Relaxed structures from a DFT study of Ti on Al's site in InAl7N8 (Cm)

They can include metastable forms and reference structures, such as a clean host or a free molecule. Learned potentials proposed many of the starting structures, and made any amorphous part.

A periodic cell (Al27In4N32Ti, charge +1), relaxed in r2SCAN:
64
Lattice="-5.0701 6.3149 5.4776 5.0701 6.3149 -5.4776 -5.1002 6.3149 -5.4806" pbc="T T T"
Al -0.025 11.008 -8.218
N -0.741 9.47 -7.442
Al -2.62 9.438 -7.294
Ti -2.545 12.631 -7.308
N -0.602 12.63 -7.291
Al -2.62 15.823 -7.294
N -2.973 6.315 -5.475
N -3.17 9.471 -5.452
In -0.002 9.474 -5.489
N 2.109 9.481 -5.474
N -2.979 12.631 -5.457
N -3.171 15.79 -5.451
Al -0.039 6.315 -5.443
N 1.916 6.315 -5.449
Al -5.122 9.472 -5.446
Al -0.017 12.631 -5.41
Al -5.122 15.789 -5.446
Al 2.542 7.901 -4.557
N -0.672 7.786 -4.471
Al -2.551 7.888 -4.526
N -5.757 8.002 -4.473
N -5.75 10.938 -4.466
Al -2.547 11.023 -4.5
N -0.676 11.161 -4.466
Al -2.547 14.238 -4.5
N -5.75 14.323 -4.465
N -5.758 17.258 -4.472
N -3.191 4.721 -2.715
Al -0.054 4.741 -2.73
N 1.887 4.729 -2.724
Al -5.095 7.938 -2.741
N -3.19 7.91 -2.715
Al -0.053 7.89 -2.73
N 1.888 7.903 -2.724
Al -5.105 11.04 -2.721
N -3.191 11.032 -2.708
Al -0.023 11.072 -2.721
Al -5.105 14.221 -2.72
N -3.191 14.229 -2.708
N -0.712 6.316 -1.968
N -5.811 9.476 -1.965
N -0.725 12.63 -1.963
Al -2.507 3.16 -1.825
N -0.584 3.157 -1.815
Al -2.611 6.316 -1.827
Al -2.506 9.472 -1.825
N -0.584 9.474 -1.815
Al -7.585 12.63 -1.828
N -5.667 12.631 -1.815
Al -2.61 12.63 -1.828
N -3.148 6.316 0.03
In -0.025 6.316 0.001
In -5.072 9.472 -0.012
N -2.961 9.466 0.004
In -10.153 12.629 -0.016
Al -2.528 11.045 0.921
Al -2.533 4.734 0.959
N -5.746 7.785 1.012
Al -2.533 7.898 0.96
Al -7.621 11.057 0.952
N -5.742 11.159 1.007
N -3.178 4.761 2.762
Al -5.093 7.874 2.757
N -3.178 7.87 2.763

A periodic cell (Al27In4N32Ti, charge -1, atomic moments summing to 1.6 μB), relaxed in r2SCAN:
64
Lattice="-5.0701 6.3149 5.4776 5.0701 6.3149 -5.4776 -5.1002 6.3149 -5.4806" pbc="T T T"
Al -0.036 11.053 -8.186
N -0.742 9.475 -7.443
Ti -2.644 12.631 -7.362
Al -2.633 9.451 -7.326
N -0.448 12.63 -7.251
Al -2.634 15.81 -7.326
N -2.998 6.315 -5.477
In 5.062 6.315 -5.478
N -3.168 9.48 -5.456
In 0.001 9.477 -5.491
N 2.109 9.507 -5.495
In -5.044 12.63 -5.493
N -3.168 15.781 -5.456
Al -0.035 6.315 -5.44
N 1.919 6.316 -5.447
Al -5.117 9.483 -5.442
Al -0.023 12.63 -5.427
Al -5.118 15.778 -5.442
N -2.973 12.631 -5.257
N -0.697 7.786 -4.494
Al -2.563 7.894 -4.539
Al 2.537 7.934 -4.548
N -5.75 8.012 -4.466
N -5.753 10.945 -4.466
Al -2.534 11.042 -4.475
Al -2.534 14.219 -4.474
N -5.753 14.316 -4.466
N -5.749 17.249 -4.465
N -0.65 11.149 -4.446
N 1.807 4.574 -2.841
Al -0.048 4.719 -2.751
Al -0.049 7.912 -2.751
N 1.806 8.057 -2.84
N -3.173 4.712 -2.731
Al -5.107 7.893 -2.708
N -3.174 7.919 -2.732
Al -5.104 11.03 -2.725
N -3.194 11.015 -2.676
Al -0.01 11.07 -2.71
Al -5.103 14.231 -2.725
N -3.194 14.246 -2.675
N -0.698 6.315 -1.979
N -5.813 9.471 -1.966
N -0.728 12.63 -1.958
N -0.597 3.145 -1.805
Al -2.504 3.17 -1.826
Al -2.624 6.316 -1.826
Al -2.505 9.461 -1.826
N -0.598 9.487 -1.805
Al -7.583 12.631 -1.821
N -5.662 12.631 -1.816
Al -2.616 12.63 -1.825
N -3.126 6.316 0.045
N -2.961 9.439 -0.017
In -5.069 9.469 -0.014
Al -2.532 11.012 0.929
Al -7.633 11.051 0.938
Al -2.526 4.746 0.96
N -5.72 7.796 1.032
Al -2.525 7.885 0.96
N -5.767 11.16 0.984
N -3.169 4.785 2.772
N -3.169 7.847 2.772
Al -5.08 7.875 2.768

A periodic cell (Al27In4N32Ti, charge -3, atomic moments summing to 1.4 μB), relaxed in r2SCAN:
64
Lattice="-5.0701 6.3149 5.4776 5.0701 6.3149 -5.4776 -5.1002 6.3149 -5.4806" pbc="T T T"
In -0.044 12.631 -10.929
Al -0.059 11.035 -8.207
N -0.747 9.462 -7.442
Al -2.635 9.455 -7.319
Ti -2.751 12.63 -7.281
N -0.348 12.63 -7.312
Al -2.635 15.805 -7.319
N -3.002 6.316 -5.455
In 0.04 9.437 -5.501
N -3.153 9.482 -5.451
N 2.132 9.479 -5.492
N -3.154 15.779 -5.451
Al -0.037 6.316 -5.434
Al -5.116 9.547 -5.44
Al -0.29 12.63 -5.397
Al -5.116 15.714 -5.44
N -2.308 12.63 -5.318
N -0.689 7.782 -4.495
Al -2.554 7.897 -4.517
Al 2.555 7.893 -4.512
N -5.738 8.044 -4.49
N -5.789 10.99 -4.462
Al -2.457 11.022 -4.486
Al -2.457 14.239 -4.486
N -5.789 14.271 -4.462
N -5.738 17.217 -4.49
N -0.57 11.033 -4.378
N 1.783 4.549 -2.841
N 1.783 8.082 -2.841
N -3.227 4.646 -2.748
Al -0.089 4.772 -2.699
Al -5.13 7.911 -2.729
Al -0.089 7.859 -2.699
N -3.227 7.985 -2.748
Al -5.118 11.048 -2.748
N -3.197 11.038 -2.708
Al 0.02 11.044 -2.669
Al -5.118 14.213 -2.748
N -3.197 14.223 -2.708
N -1.001 6.315 -2.121
N -5.817 9.484 -1.964
N -0.713 12.63 -1.948
Al -2.508 3.159 -1.828
N -0.607 3.153 -1.784
Al -2.829 6.315 -1.828
Al -2.508 9.472 -1.828
N -0.607 9.478 -1.784
Al -7.578 12.63 -1.798
N -5.665 12.631 -1.804
Al -2.607 12.631 -1.842
In 0.111 6.315 -0.193
In -5.03 9.508 -0.024
N -2.938 9.467 -0.014
N -3.16 12.63 -0.004
N -3.232 6.316 0.065
Al -2.56 4.773 0.944
Al -2.56 7.859 0.944
Al -7.624 11.049 0.961
Al -2.515 11.053 0.966
N -5.759 11.164 0.983
N -5.64 7.913 1.1
N -3.153 4.788 2.8
N -3.153 7.843 2.801
Al -5.05 7.902 2.809

A periodic cell (Al27In4N32Ti, charge -2, atomic moments summing to 0.8 μB), relaxed in r2SCAN:
64
Lattice="-5.0701 6.3149 5.4776 5.0701 6.3149 -5.4776 -5.1002 6.3149 -5.4806" pbc="T T T"
Al -0.062 11.029 -8.214
N -0.749 9.463 -7.451
Al -2.631 9.466 -7.321
N -0.445 12.631 -7.328
Al -2.633 15.795 -7.321
Ti -2.797 12.63 -7.13
In -5.096 6.316 -5.466
N -2.988 6.316 -5.461
N 1.929 6.316 -5.461
In 0.029 9.454 -5.511
N 2.125 9.501 -5.492
Al -0.029 6.315 -5.436
Al -5.115 9.533 -5.441
N -3.153 9.484 -5.45
Al -0.247 12.63 -5.412
Al -5.115 15.728 -5.441
N -3.152 15.776 -5.448
N -2.454 12.63 -5.246
Al 2.542 7.926 -4.55
N -0.67 7.789 -4.498
Al -2.543 7.893 -4.518
N -5.753 8.031 -4.493
N -5.772 10.995 -4.471
N -5.771 14.266 -4.471
N -5.753 17.231 -4.493
Al -2.466 10.995 -4.447
N -0.586 11.06 -4.396
Al -2.466 14.265 -4.447
N 1.841 4.635 -2.824
N -3.233 4.66 -2.75
N -3.234 7.972 -2.751
N 1.841 7.995 -2.823
Al -0.067 4.782 -2.708
Al -0.068 7.849 -2.708
Al -5.133 7.917 -2.736
Al -5.113 11.047 -2.744
N -3.193 11.027 -2.683
Al 0.021 11.048 -2.681
Al -5.113 14.214 -2.745
N -3.192 14.234 -2.682
N -0.993 6.315 -2.141
N -5.821 9.484 -1.973
N -0.708 12.63 -1.954
Al -2.5 3.177 -1.827
N -0.589 3.163 -1.797
Al -2.804 6.316 -1.844
Al -2.501 9.455 -1.828
N -0.59 9.468 -1.796
Al -7.571 12.631 -1.806
N -5.656 12.631 -1.806
Al -2.6 12.63 -1.832
In 0.059 6.315 -0.195
N -3.237 6.316 0.045
N -2.945 9.445 -0.014
In -5.041 9.493 -0.035
Al -2.552 4.78 0.943
Al -2.551 7.852 0.943
Al -2.528 11.021 0.926
Al -7.614 11.054 0.959
N -5.741 11.155 0.98
N -5.656 7.885 1.082
N -3.151 4.779 2.79
Al -5.049 7.897 2.797
N -3.151 7.854 2.789

A periodic cell (Al27In4N32Ti, charge -2, atomic moments summing to 2.1 μB), relaxed in r2SCAN:
64
Lattice="-5.0701 6.3149 5.4776 5.0701 6.3149 -5.4776 -5.1002 6.3149 -5.4806" pbc="T T T"
Al -0.066 11.038 -8.202
N -0.736 9.46 -7.439
Al -2.622 9.442 -7.328
Ti -2.796 12.63 -7.262
N -0.473 12.63 -7.286
Al -2.622 15.819 -7.328
In -5.096 6.315 -5.48
N -2.985 6.316 -5.468
N 1.932 6.316 -5.455
Al -5.107 9.517 -5.451
N -3.151 9.474 -5.451
In 0.019 9.46 -5.487
N 2.124 9.517 -5.5
Al -5.107 15.744 -5.451
N -3.151 15.787 -5.451
Al -0.024 6.316 -5.426
Al -0.091 12.63 -5.43
N -2.889 12.63 -5.18
Al 2.552 7.94 -4.558
N -0.676 7.784 -4.479
Al -2.545 7.891 -4.519
N -5.742 8.025 -4.491
N -5.749 10.978 -4.468
Al -2.52 11.025 -4.452
Al -2.52 14.236 -4.452
N -5.749 14.283 -4.468
N -5.742 17.235 -4.491
N -0.637 11.125 -4.439
N 1.848 4.537 -2.866
N 1.848 8.095 -2.866
N -3.226 4.686 -2.744
Al -0.01 4.785 -2.704
Al -0.01 7.846 -2.703
Al -5.136 7.908 -2.724
N -3.227 7.945 -2.744
Al -5.096 11.042 -2.733
N -3.186 11.008 -2.66
Al 0.003 11.058 -2.708
Al -5.096 14.219 -2.733
N -3.186 14.253 -2.661
N -0.921 6.315 -2.059
N -5.806 9.486 -1.961
N -0.715 12.63 -1.965
Al -2.496 3.187 -1.828
N -0.589 3.155 -1.809
Al -2.753 6.316 -1.838
Al -2.496 9.444 -1.828
N -0.589 9.476 -1.809
Al -7.571 12.63 -1.812
N -5.652 12.63 -1.805
Al -2.605 12.63 -1.83
In 0.08 6.316 -0.131
N -2.946 9.429 -0.022
In -5.051 9.486 -0.01
N -3.185 6.316 0.051
Al -2.518 11.005 0.92
Al -2.524 4.764 0.954
N -5.707 7.821 1.039
Al -2.524 7.868 0.954
Al -7.615 11.055 0.958
N -5.746 11.162 0.999
N -3.158 4.794 2.778
N -3.158 7.837 2.778
Al -5.067 7.888 2.769

A periodic cell (Al27In4N32Ti, atomic moments summing to 0.9 μB), relaxed in r2SCAN:
64
Lattice="-5.0701 6.3149 5.4776 5.0701 6.3149 -5.4776 -5.1002 6.3149 -5.4806" pbc="T T T"
Al -0.025 11.031 -8.196
N -0.744 9.476 -7.438
Al -2.632 9.451 -7.313
Ti -2.565 12.633 -7.302
N -0.497 12.632 -7.262
Al -2.632 15.813 -7.313
N -2.992 6.317 -5.474
N 1.912 6.317 -5.451
N -3.172 9.477 -5.452
In -0.004 9.477 -5.486
N 2.104 9.494 -5.481
In -5.097 12.63 -5.483
N -3.172 15.783 -5.452
Al -0.042 6.317 -5.441
Al -5.123 9.475 -5.44
N -2.982 12.63 -5.352
Al -5.123 15.788 -5.439
Al 2.534 7.917 -4.551
N -0.687 7.789 -4.481
Al -2.558 7.892 -4.533
N -5.757 8.006 -4.462
N -5.751 10.942 -4.462
Al -2.543 11.029 -4.482
N -0.665 11.157 -4.452
Al -2.544 14.232 -4.481
N -5.751 14.319 -4.462
N -5.758 17.256 -4.461
N 1.84 4.652 -2.79
N 1.841 7.979 -2.789
N -3.177 4.716 -2.723
Al -0.049 4.733 -2.74
Al -5.096 7.917 -2.718
N -3.179 7.917 -2.723
Al -0.051 7.9 -2.739
Al -5.107 11.035 -2.717
N -3.195 11.024 -2.688
Al -0.019 11.072 -2.711
Al -5.107 14.228 -2.717
N -3.195 14.238 -2.688
N -0.708 6.316 -1.966
N -5.814 9.473 -1.961
N -0.728 12.631 -1.954
Al -2.504 3.167 -1.822
N -0.591 3.152 -1.808
Al -2.616 6.316 -1.827
Al -2.505 9.466 -1.822
N -0.591 9.481 -1.807
Al -7.589 12.631 -1.822
N -5.669 12.632 -1.816
Al -2.614 12.631 -1.823
In 0 0.001 -0.002
N -3.136 6.316 0.038
In -5.075 9.47 -0.008
N -2.967 9.452 -0.004
Al -5.081 6.316 0.065
Al -2.537 11.03 0.927
Al -7.629 11.055 0.944
Al -2.53 4.741 0.961
N -5.736 7.79 1.025
Al -2.53 7.891 0.961
N -5.757 11.159 0.995
N -3.176 4.773 2.766
Al -5.089 7.875 2.766
N -3.176 7.86 2.767

A periodic cell (Al27In4N32Ti, charge +1), relaxed in r2SCAN:
64
Lattice="-5.0701 6.3149 5.4776 5.0701 6.3149 -5.4776 -5.1002 6.3149 -5.4806" pbc="T T T"
Al -0.034 11.035 -8.201
N -0.736 9.471 -7.439
Al -2.62 9.483 -7.341
Al -2.521 12.629 -7.302
N -0.599 12.627 -7.291
Al -2.627 15.789 -7.302
N 1.917 6.317 -5.451
N -3.184 9.515 -5.477
In 0.011 9.494 -5.498
N 2.11 9.468 -5.467
In -5.089 12.633 -5.482
N -2.982 12.639 -5.474
N -3.173 15.784 -5.451
Al -0.039 12.633 -5.436
Al -5.123 15.784 -5.436
N -0.676 7.782 -4.466
Ti -2.586 7.899 -4.523
Al 2.542 7.894 -4.52
N -5.733 8.004 -4.466
N -5.76 10.947 -4.465
Al -2.543 11.088 -4.513
N -0.67 11.157 -4.464
Al -2.548 14.21 -4.523
N -5.758 14.317 -4.466
N -5.754 17.256 -4.465
N -3.189 4.715 -2.709
Al -0.019 4.757 -2.722
N 1.895 4.762 -2.717
Al -5.138 7.909 -2.704
N -3.199 7.91 -2.664
Al -0.009 7.878 -2.691
N 1.897 7.877 -2.716
Al -5.107 11.031 -2.724
N -3.19 11.032 -2.713
Al -0.017 11.068 -2.722
Al -5.102 14.226 -2.729
N -3.19 14.226 -2.715
N -0.723 6.317 -1.958
N -5.809 9.475 -1.957
N -0.721 12.63 -1.965
Al -7.582 12.623 -1.864
Al -2.504 3.149 -1.828
N -0.584 3.159 -1.818
Al -2.603 6.286 -1.794
Al -2.495 9.502 -1.794
N -0.582 9.473 -1.813
N -5.669 12.631 -1.815
Al -2.612 12.635 -1.831
Al -0.061 3.174 0.028
N -3.158 6.312 0.039
In -5.077 9.468 -0.004
N -2.968 9.476 0.02
N -8.056 12.6 -0.009
Al -5.093 12.603 0.02
In -0.027 12.618 -0.015
Al -2.536 4.736 0.96
N -5.742 7.785 1.013
Al -2.534 7.894 0.956
Al -7.614 11.014 0.969
Al -2.536 11.053 0.959
N -5.744 11.162 1.012
N -3.176 4.75 2.765
Al -5.091 7.877 2.752
N -3.174 7.876 2.769

A periodic cell (Al27In4N32Ti, charge -1, atomic moments summing to 1.6 μB), relaxed in r2SCAN:
64
Lattice="-5.0701 6.3149 5.4776 5.0701 6.3149 -5.4776 -5.1002 6.3149 -5.4806" pbc="T T T"
Al -0.028 11.046 -8.206
N -0.733 9.478 -7.45
Al -2.626 9.505 -7.325
Al -2.527 12.635 -7.297
N -0.614 12.622 -7.28
Al -2.64 15.788 -7.3
Al -0.073 6.29 -5.452
N 1.911 6.319 -5.458
In -4.988 6.352 -5.475
In -0.053 9.433 -5.469
N 2.082 9.466 -5.485
N -3.237 9.673 -5.539
In -5.085 12.632 -5.477
N -2.98 12.668 -5.469
Al -0.033 12.621 -5.435
N -3.172 15.745 -5.445
Al -5.116 15.799 -5.436
N -0.651 7.737 -4.468
Ti -2.799 7.895 -4.53
Al 2.527 7.894 -4.526
N -5.778 10.953 -4.469
Al -2.547 11.098 -4.527
N -0.67 11.159 -4.461
Al -2.536 14.209 -4.515
N -5.752 14.326 -4.469
N -5.737 17.286 -4.475
N -5.761 8.044 -4.44
N -3.181 4.723 -2.713
Al -0.012 4.752 -2.721
N 1.9 4.781 -2.73
Al -5.126 7.914 -2.683
Al -0.035 7.865 -2.733
N 1.891 7.875 -2.709
Al -5.096 11.024 -2.737
N -3.177 11.038 -2.709
Al -0.019 11.07 -2.718
Al -5.096 14.228 -2.729
N -3.182 14.229 -2.714
N -3.249 7.946 -2.494
N -0.723 6.306 -1.946
N -5.827 9.49 -1.944
Al -7.559 12.586 -1.892
N -5.64 12.623 -1.858
N -0.714 12.628 -1.941
Al -2.514 3.158 -1.827
N -0.601 3.157 -1.827
Al -2.612 6.319 -1.794
Al -2.49 9.495 -1.776
N -0.573 9.475 -1.808
Al -2.602 12.636 -1.814
N -7.965 12.401 -0.133
Al -0.038 3.186 0.015
In -5.043 9.452 -0.012
N -3.157 6.307 0.054
N -2.941 9.498 0.054
Al -2.55 4.716 0.942
Al -7.585 10.988 0.948
N -5.727 7.776 1.02
Al -2.527 7.899 0.961
N -5.71 11.117 1.021
Al -2.515 11.087 0.956
N -3.185 4.724 2.724
Al -5.083 7.872 2.769
N -3.164 7.878 2.767

A periodic cell (Al27In4N32Ti, charge -3), relaxed in r2SCAN:
64
Lattice="-5.0701 6.3149 5.4776 5.0701 6.3149 -5.4776 -5.1002 6.3149 -5.4806" pbc="T T T"
Al -0.02 11.096 -8.267
N -0.723 9.501 -7.49
Al -2.611 9.505 -7.322
Al -2.524 12.647 -7.275
N -0.612 12.624 -7.25
Al -2.623 15.806 -7.29
N 1.815 6.313 -5.458
Al -5.098 9.366 -5.456
In -0.102 9.449 -5.494
N 2.019 9.479 -5.492
N -3.177 9.649 -5.518
In -5.079 12.606 -5.458
In -4.992 6.449 -5.413
Al -0.021 12.626 -5.414
N -2.97 12.673 -5.442
Al -5.13 15.843 -5.447
N -3.173 15.788 -5.431
Ti -2.845 7.7 -4.652
Al 2.395 7.893 -4.505
N -5.767 10.901 -4.504
Al -2.531 11.083 -4.517
N -0.659 11.17 -4.456
Al -2.519 14.227 -4.5
N -5.74 14.343 -4.517
N -5.823 17.27 -4.493
N -0.604 7.793 -4.412
N -5.972 8.115 -4.349
Al -5.089 11.005 -2.773
Al -5.075 14.261 -2.779
N -3.17 4.715 -2.694
Al 0 4.731 -2.661
N 1.905 4.791 -2.699
Al -5.122 7.88 -2.729
Al -0.044 7.877 -2.695
N -3.188 11.018 -2.724
Al -0.041 11.085 -2.7
N -3.175 14.255 -2.719
N -3.223 7.949 -2.556
N 1.857 7.882 -2.639
N -5.57 12.643 -2.015
N -0.729 6.303 -1.927
N -5.81 9.488 -1.93
Al -7.505 12.617 -1.949
N -0.804 12.589 -1.944
N -0.604 3.141 -1.795
Al -2.51 3.161 -1.804
Al -2.62 6.327 -1.812
Al -2.495 9.488 -1.812
N -0.58 9.488 -1.802
Al -2.668 12.628 -1.8
N -7.347 12.436 -0.177
N -3.143 6.31 0.049
In -5.048 9.436 0.003
N -2.954 9.495 0.016
Al -5.392 12.59 0.015
Al -2.542 4.692 0.932
Al -2.514 7.919 0.931
Al -2.576 11.1 0.943
Al -7.568 11.033 0.967
N -5.713 7.765 1.061
N -5.668 11.043 1.115
N -3.19 4.743 2.729
N -3.14 7.893 2.724
Al -5.071 7.83 2.862

A periodic cell (Al27In4N32Ti, charge -3, atomic moments summing to 1.4 μB), relaxed in r2SCAN:
64
Lattice="-5.0701 6.3149 5.4776 5.0701 6.3149 -5.4776 -5.1002 6.3149 -5.4806" pbc="T T T"
Al -0.024 11.084 -8.256
N -0.722 9.491 -7.512
Al -2.608 9.512 -7.35
N -0.601 12.628 -7.27
Al -2.514 12.651 -7.286
Al -2.621 15.79 -7.298
N -3.152 9.684 -5.57
In -0.129 9.467 -5.506
N 1.983 9.492 -5.511
In -5.073 12.597 -5.461
In -5.004 6.512 -5.416
Al -5.088 9.334 -5.39
N -2.966 12.674 -5.45
Al -5.115 15.846 -5.448
N -3.164 15.773 -5.434
Ti -2.822 7.821 -4.588
Al 2.294 7.888 -4.51
N -5.763 10.896 -4.496
Al -2.528 11.092 -4.529
N -0.66 11.185 -4.451
Al -2.516 14.222 -4.51
N -5.732 14.343 -4.518
N -5.767 17.32 -4.513
N -0.583 7.796 -4.417
N -6.099 8.09 -4.354
Al -5.108 7.911 -2.789
Al -5.085 11.006 -2.769
Al -5.07 14.248 -2.781
N -3.175 4.723 -2.717
Al 0.016 4.715 -2.657
N 1.921 4.796 -2.722
Al -0.059 7.872 -2.684
N -3.178 11.014 -2.726
Al -0.034 11.086 -2.699
N -3.168 14.247 -2.724
N 1.828 7.874 -2.622
N -3.217 7.922 -2.478
N -5.59 12.64 -2.002
N -0.724 6.284 -1.927
N -5.806 9.489 -1.937
Al -7.515 12.598 -1.924
N -0.778 12.606 -1.93
N -0.597 3.129 -1.776
Al -2.509 3.162 -1.807
Al -2.609 6.311 -1.789
Al -2.489 9.48 -1.795
N -0.581 9.493 -1.798
Al -2.658 12.627 -1.8
N -7.413 12.421 -0.143
Al -5.083 6.314 0.047
In -5.018 9.431 -0.016
N -2.924 9.502 0.039
Al -5.426 12.574 0.018
N -3.282 12.611 0
N -3.135 6.297 0.066
Al -2.542 4.676 0.938
Al -2.507 7.908 0.941
Al -2.552 11.12 0.933
N -5.709 7.768 1.042
Al -7.534 10.997 0.962
N -5.657 11.022 1.116
N -3.189 4.73 2.731
N -3.148 7.882 2.737
Al -5.08 7.844 2.828

A periodic cell (Al27In4N32Ti, charge -2, atomic moments summing to 0.8 μB), relaxed in r2SCAN:
64
Lattice="-5.0701 6.3149 5.4776 5.0701 6.3149 -5.4776 -5.1002 6.3149 -5.4806" pbc="T T T"
Al -0.024 11.067 -8.236
N -0.724 9.485 -7.472
Al -2.613 9.491 -7.323
Al -2.515 12.641 -7.285
N -0.6 12.629 -7.27
Al -2.62 15.796 -7.296
N 1.837 6.314 -5.457
In -0.067 9.451 -5.487
N 2.044 9.491 -5.499
N -3.199 9.604 -5.504
In -5.079 12.631 -5.465
N -2.972 12.654 -5.455
In -4.986 6.462 -5.431
Al -0.019 12.622 -5.429
Al -5.118 15.838 -5.445
N -3.164 15.768 -5.44
Ti -2.773 7.748 -4.622
Al 2.408 7.896 -4.514
N -5.762 10.937 -4.489
Al -2.532 11.077 -4.52
N -0.66 11.167 -4.46
Al -2.518 14.21 -4.512
N -5.733 14.35 -4.496
N -5.76 17.308 -4.493
N -0.607 7.793 -4.422
N -5.956 8.118 -4.361
Al -5.073 11.018 -2.761
Al -5.061 14.251 -2.764
N -3.171 4.726 -2.722
Al 0.023 4.733 -2.667
N 1.928 4.778 -2.702
Al -5.145 7.917 -2.715
Al -0.03 7.874 -2.699
N 1.869 7.875 -2.653
N -3.168 11.024 -2.721
Al -0.029 11.078 -2.705
N -3.159 14.247 -2.721
N -3.232 7.938 -2.578
N -5.566 12.64 -1.981
N -0.721 6.301 -1.935
N -5.804 9.505 -1.921
Al -7.491 12.595 -1.936
N -0.755 12.609 -1.934
N -0.587 3.142 -1.792
Al -2.502 3.164 -1.818
Al -2.61 6.321 -1.81
Al -2.486 9.486 -1.806
N -0.574 9.482 -1.803
Al -2.637 12.632 -1.791
N -7.375 12.406 -0.148
Al -0.046 3.107 0.048
N -3.142 6.316 0.044
In -5.016 9.429 -0.001
N -2.924 9.492 0.026
Al -5.366 12.579 0.018
Al -2.539 4.709 0.937
Al -2.506 7.911 0.949
Al -2.541 11.108 0.939
N -5.713 7.762 1.037
Al -7.514 10.971 0.965
N -5.637 11.032 1.104
N -3.181 4.737 2.732
N -3.145 7.875 2.749
Al -5.078 7.847 2.809

A periodic cell (Al27In4N32Ti, charge -2, atomic moments summing to 2.1 μB), relaxed in r2SCAN:
64
Lattice="-5.0701 6.3149 5.4776 5.0701 6.3149 -5.4776 -5.1002 6.3149 -5.4806" pbc="T T T"
Al -0.007 11.069 -8.23
N -0.709 9.486 -7.485
Al -2.6 9.514 -7.349
Al -2.507 12.644 -7.295
N -0.594 12.627 -7.275
Al -2.613 15.776 -7.3
N -3.166 9.71 -5.577
Al -0.109 6.295 -5.451
N 1.87 6.304 -5.468
In -0.09 9.458 -5.486
N 2.035 9.48 -5.5
In -5.062 12.607 -5.474
N -2.959 12.678 -5.463
In -4.985 6.44 -5.436
Al -5.074 9.406 -5.426
N -3.153 15.744 -5.441
Al -5.098 15.812 -5.439
Ti -2.841 7.867 -4.555
N -0.62 7.762 -4.454
Al 2.407 7.898 -4.517
N -5.75 10.919 -4.481
Al -2.523 11.106 -4.528
Al -2.51 14.213 -4.509
N -5.727 14.322 -4.485
N -5.726 17.299 -4.497
N -5.952 8.069 -4.4
N -0.651 11.178 -4.45
Al -5.077 7.906 -2.753
N -3.162 4.717 -2.714
Al 0.005 4.741 -2.71
N 1.918 4.793 -2.74
Al -0.045 7.869 -2.715
N 1.863 7.871 -2.67
Al -5.08 11.005 -2.746
N -3.163 11.034 -2.712
Al -0.003 11.074 -2.707
Al -5.076 14.227 -2.743
N -3.165 14.228 -2.714
N -3.203 7.932 -2.449
N -0.708 6.293 -1.938
N -5.799 9.474 -1.941
Al -7.544 12.579 -1.904
N -5.623 12.621 -1.88
N -0.713 12.617 -1.932
Al -2.497 3.157 -1.816
N -0.585 3.156 -1.808
Al -2.594 6.309 -1.784
Al -2.474 9.491 -1.773
N -0.562 9.484 -1.802
Al -2.596 12.631 -1.807
N -7.898 12.385 -0.148
Al -5.08 6.314 0.044
In -5.022 9.447 -0.012
N -3.135 6.296 0.065
N -2.923 9.502 0.059
Al -2.526 4.693 0.937
Al -2.503 11.099 0.946
N -5.701 7.778 1.038
Al -2.503 7.897 0.952
Al -7.568 10.986 0.95
N -5.694 11.107 1.033
N -3.167 4.711 2.72
Al -5.061 7.866 2.805
N -3.137 7.876 2.753

A periodic cell (Al27In4N32Ti, atomic moments summing to 0.9 μB), relaxed in r2SCAN:
64
Lattice="-5.0701 6.3149 5.4776 5.0701 6.3149 -5.4776 -5.1002 6.3149 -5.4806" pbc="T T T"
Al -0.034 11.036 -8.198
N -0.738 9.474 -7.437
Al -2.631 9.497 -7.326
Al -2.522 12.634 -7.299
N -0.604 12.623 -7.288
Al -2.634 15.791 -7.302
N 1.933 6.316 -5.457
In -0.015 9.451 -5.477
N 2.108 9.466 -5.477
N -3.233 9.595 -5.515
In -5.089 12.632 -5.477
N -2.982 12.653 -5.471
Al -0.021 6.292 -5.449
Al -0.039 12.625 -5.436
Al -5.12 15.784 -5.437
N -3.175 15.77 -5.448
N -0.614 7.746 -4.456
Ti -2.637 7.882 -4.521
Al 2.551 7.894 -4.524
N -5.714 8.008 -4.464
N -5.773 10.952 -4.461
Al -2.553 11.08 -4.53
N -0.675 11.151 -4.469
Al -2.546 14.211 -4.52
N -5.76 14.319 -4.465
N -5.748 17.26 -4.465
N -3.189 4.729 -2.714
Al -0.022 4.758 -2.725
N 1.893 4.776 -2.723
Al -5.122 7.915 -2.687
Al -0.008 7.867 -2.706
N 1.909 7.878 -2.714
Al -5.103 11.031 -2.726
N -3.186 11.036 -2.712
Al -0.022 11.064 -2.727
Al -5.105 14.227 -2.725
N -3.192 14.233 -2.715
N -3.222 7.938 -2.569
N -5.82 9.483 -1.952
N -0.721 12.629 -1.967
N -0.724 6.312 -1.948
Al -7.578 12.608 -1.876
Al -2.51 3.16 -1.831
N -0.596 3.159 -1.829
Al -2.61 6.313 -1.789
Al -2.495 9.497 -1.782
N -0.578 9.473 -1.809
N -5.659 12.628 -1.826
Al -2.61 12.637 -1.832
N -8.043 12.523 -0.074
Al -0.05 3.189 0.019
In -5.065 9.462 -0.008
N -2.96 9.489 0.039
N -3.162 6.31 0.051
Al -2.545 4.727 0.952
N -5.739 7.78 1.013
Al -2.536 7.899 0.961
Al -7.609 11.012 0.953
N -5.736 11.147 1.009
Al -2.528 11.064 0.963
N -3.183 4.74 2.745
Al -5.091 7.878 2.754
N -3.174 7.878 2.769
In -5.058 6.303 5.458
